Relaxed structures: P3121 Se(10-10) on Fm-3m CaF2(111)

4 cells of Se(10-10) on 7 of CaF2(111), with [2-42-3] along [2-31]; the film is strained by +1.9% and +0.9% in the plane and −1.1% along its normal. The learned potential PET-MAD placed the film on the substrate, for up to three pairs of terminations. DFT then relaxed up to 6 Å on each side of the interface, with the rest of the substrate held and the rest of the film rigid, and the same atoms of each slab alone.

The interface (Ca42F84Se72), relaxed in r2SCAN+rVV10:
198
Lattice="-1.9187 9.9698 0 -7.6747 -6.6465 0 0 0 53.76" pbc="T T F"
F -5.752 -3.321 6.882
F -7.67 0.002 6.882
F -3.833 0.002 6.882
F -9.589 3.325 6.882
F -5.752 3.325 6.882
F -1.914 3.325 6.882
F -3.833 6.649 6.882
Ca -7.673 -2.217 7.691
Ca -3.835 -2.217 7.691
Ca -5.754 1.106 7.691
Ca -1.917 1.106 7.691
Ca -7.673 4.429 7.691
Ca -3.835 4.429 7.691
Ca -1.917 7.753 7.691
F -7.67 -4.431 8.481
F -5.752 -1.108 8.481
F -1.914 -1.108 8.481
F -7.67 2.216 8.481
F -3.833 2.216 8.481
F -5.752 5.539 8.481
F -1.914 5.539 8.481
F -7.674 -2.216 10.024
F -3.837 -2.216 10.024
F -5.756 1.107 10.024
F -1.918 1.107 10.024
F -7.674 4.431 10.024
F -3.837 4.43 10.024
F -1.918 7.754 10.024
Ca -7.678 -4.432 10.808
Ca -5.76 -1.108 10.808
Ca -1.922 -1.108 10.808
Ca -7.678 2.215 10.808
Ca -3.841 2.215 10.808
Ca -5.76 5.538 10.808
Ca -1.922 5.538 10.808
F -5.756 -3.325 11.596
F -7.675 -0.002 11.596
F -3.837 -0.002 11.596
F -5.756 3.322 11.596
F -1.919 3.322 11.596
F -3.837 6.645 11.596
F -1.919 9.968 11.596
F -7.675 -4.431 13.167
F -5.756 -1.108 13.167
F -1.919 -1.108 13.167
F -7.675 2.216 13.167
F -3.837 2.216 13.167
F -5.756 5.539 13.167
F -1.919 5.539 13.167
Ca -5.756 -3.323 13.951
Ca -7.675 0 13.951
Ca -3.837 0 13.951
Ca 0 0 13.951
Ca -5.756 3.323 13.951
Ca -1.919 3.323 13.951
Ca -3.837 6.646 13.951
F -7.675 -2.216 14.734
F -3.837 -2.216 14.734
F -5.756 1.108 14.734
F -1.919 1.108 14.734
F -7.675 4.431 14.734
F -3.837 4.431 14.734
F -1.919 7.754 14.734
F -5.756 -3.323 16.3
F -7.675 0 16.3
F -3.837 0 16.3
F 0 0 16.3
F -5.756 3.323 16.3
F -1.919 3.323 16.3
F -3.837 6.646 16.3
Ca -7.675 -2.216 17.084
Ca -3.837 -2.216 17.084
Ca -5.756 1.108 17.084
Ca -1.919 1.108 17.084
Ca -7.675 4.431 17.084
Ca -3.837 4.431 17.084
Ca -1.919 7.754 17.084
F -7.675 -4.431 17.867
F -5.756 -1.108 17.867
F -1.919 -1.108 17.867
F -7.675 2.216 17.867
F -3.837 2.216 17.867
F -5.756 5.539 17.867
F -1.919 5.539 17.867
F -7.676 -2.217 19.429
F -3.838 -2.216 19.432
F -5.757 1.106 19.431
F -1.918 1.11 19.43
F -7.677 4.427 19.43
F -3.836 4.433 19.431
F -1.92 7.756 19.43
Ca -7.677 -4.434 20.22
Ca -5.76 -1.111 20.214
Ca -1.915 -1.105 20.214
Ca -7.678 2.213 20.221
Ca -3.836 2.22 20.21
Ca -5.758 5.537 20.213
Ca -1.917 5.54 20.217
F -5.76 -3.336 20.997
F -7.68 -0.004 21.002
F -3.835 0.004 20.991
F -0.003 0.002 21.009
F -5.755 3.317 20.995
F -1.915 3.331 21.004
F -3.837 6.653 20.999
F -5.76 -1.125 22.527
F -7.684 2.207 22.547
F -3.82 2.228 22.538
F -5.748 5.53 22.534
F -7.688 -4.433 22.557
F -1.916 -1.098 22.551
F -1.928 5.549 22.554
Ca -5.762 -3.341 23.329
Ca -7.674 -0.005 23.344
Ca -3.838 0.006 23.305
Ca -5.747 3.314 23.326
Ca -1.924 3.333 23.346
Ca -3.843 6.656 23.326
Ca -0.005 0.001 23.36
F -5.741 1.08 24.047
F -7.669 -2.206 24.112
F -3.862 -2.229 24.073
F -7.661 4.408 24.09
F -3.847 4.448 24.134
F -1.917 7.773 24.147
F -1.924 1.132 24.157
Se -3.315 -0.794 26.538
Se -2.46 5.863 26.511
Se -7.337 -3.968 26.583
Se -6.421 2.785 26.623
Se -6.698 0.508 27.227
Se -7.63 -6.192 27.359
Se -3.799 -2.933 27.407
Se -2.844 3.703 27.407
Se -6.052 -2.837 28.229
Se -8.909 0.425 28.154
Se -2.191 0.424 28.235
Se -5.067 3.775 28.294
Se -4.899 1 30.215
Se -7.784 4.348 30.208
Se -1.064 4.351 30.208
Se -3.932 7.655 30.211
Se -8.091 2.126 31.03
Se -1.374 2.129 31.043
Se -5.203 -1.212 31.055
Se -4.243 5.441 31.064
Se -7.446 -1.191 31.885
Se -3.609 2.132 31.885
Se -6.487 5.456 31.885
Se -2.65 8.779 31.885
Se -7.291 -3.961 33.892
Se -3.454 -0.638 33.892
Se -6.332 2.685 33.892
Se -2.494 6.009 33.892
Se -7.619 -6.182 34.732
Se -3.781 -2.859 34.732
Se -6.659 0.464 34.732
Se -2.822 3.788 34.732
Se -6.007 -2.852 35.579
Se -8.885 0.471 35.579
Se -2.17 0.471 35.579
Se -5.048 3.794 35.579
Se -4.893 1.024 37.586
Se -7.771 4.347 37.586
Se -1.056 4.347 37.586
Se -3.934 7.67 37.586
Se -5.221 -1.197 38.426
Se -8.098 2.126 38.426
Se -1.383 2.126 38.426
Se -4.261 5.449 38.426
Se -7.446 -1.191 39.273
Se -3.609 2.132 39.273
Se -6.487 5.456 39.273
Se -2.65 8.779 39.273
Se -7.291 -3.961 41.28
Se -3.454 -0.638 41.28
Se -6.332 2.685 41.28
Se -2.494 6.009 41.28
Se -7.619 -6.182 42.121
Se -3.781 -2.859 42.121
Se -6.659 0.464 42.121
Se -2.822 3.788 42.121
Se -6.001 -2.876 42.958
Se -8.879 0.448 42.958
Se -2.164 0.448 42.958
Se -5.042 3.771 42.958
Se -4.92 0.994 45.081
Se -7.798 4.317 45.081
Se -1.083 4.317 45.081
Se -3.961 7.64 45.081
Se -5.24 -1.188 45.985
Se -8.118 2.135 45.985
Se -1.402 2.135 45.985
Se -4.28 5.458 45.985
Se -7.456 -1.25 46.76
Se -3.618 2.073 46.76
Se -6.497 5.396 46.76
Se -2.659 8.72 46.76

The strained slab of P3121 Se(10-10) alone (Se72), relaxed in r2SCAN+rVV10:
72
Lattice="-1.9187 9.9698 0 -7.6747 -6.6465 0 0 0 33.6" pbc="T T F"
Se -7.3 -3.96 6.669
Se -3.462 -0.636 6.669
Se -6.339 2.687 6.669
Se -2.501 6.01 6.669
Se -7.659 -6.153 7.481
Se -3.822 -2.83 7.481
Se -6.699 0.495 7.482
Se -2.86 3.817 7.483
Se -6.057 -2.841 8.35
Se -8.934 0.483 8.35
Se -2.219 0.482 8.35
Se -5.096 3.806 8.35
Se -4.941 1.034 10.424
Se -7.819 4.358 10.423
Se -1.104 4.358 10.424
Se -3.982 7.681 10.424
Se -5.256 -1.181 11.26
Se -8.134 2.142 11.26
Se -1.419 2.142 11.26
Se -4.297 5.465 11.259
Se -7.495 -1.177 12.11
Se -3.657 2.146 12.11
Se -6.535 5.469 12.11
Se -2.698 8.792 12.11
Se -7.34 -3.948 14.117
Se -3.502 -0.624 14.117
Se -6.38 2.699 14.117
Se -2.543 6.022 14.117
Se -7.667 -6.169 14.957
Se -3.83 -2.845 14.957
Se -6.708 0.478 14.957
Se -2.87 3.801 14.957
Se -6.056 -2.839 15.804
Se -8.934 0.484 15.804
Se -2.218 0.484 15.804
Se -5.096 3.807 15.804
Se -4.941 1.037 17.811
Se -7.819 4.361 17.811
Se -1.104 4.361 17.811
Se -3.982 7.684 17.811
Se -5.269 -1.184 18.651
Se -8.147 2.139 18.651
Se -1.431 2.139 18.651
Se -4.309 5.463 18.651
Se -7.495 -1.177 19.498
Se -3.657 2.146 19.498
Se -6.535 5.469 19.498
Se -2.698 8.792 19.498
Se -7.34 -3.948 21.505
Se -3.502 -0.624 21.505
Se -6.38 2.699 21.505
Se -2.543 6.022 21.505
Se -7.667 -6.169 22.346
Se -3.83 -2.845 22.346
Se -6.708 0.478 22.346
Se -2.87 3.801 22.346
Se -6.049 -2.862 23.183
Se -8.927 0.461 23.183
Se -2.212 0.461 23.183
Se -5.09 3.784 23.183
Se -4.969 1.007 25.306
Se -7.847 4.33 25.306
Se -1.131 4.33 25.306
Se -4.009 7.654 25.306
Se -5.288 -1.175 26.21
Se -8.166 2.148 26.21
Se -1.451 2.148 26.21
Se -4.329 5.472 26.21
Se -7.504 -1.237 26.984
Se -3.667 2.087 26.984
Se -6.545 5.41 26.984
Se -2.708 8.733 26.984
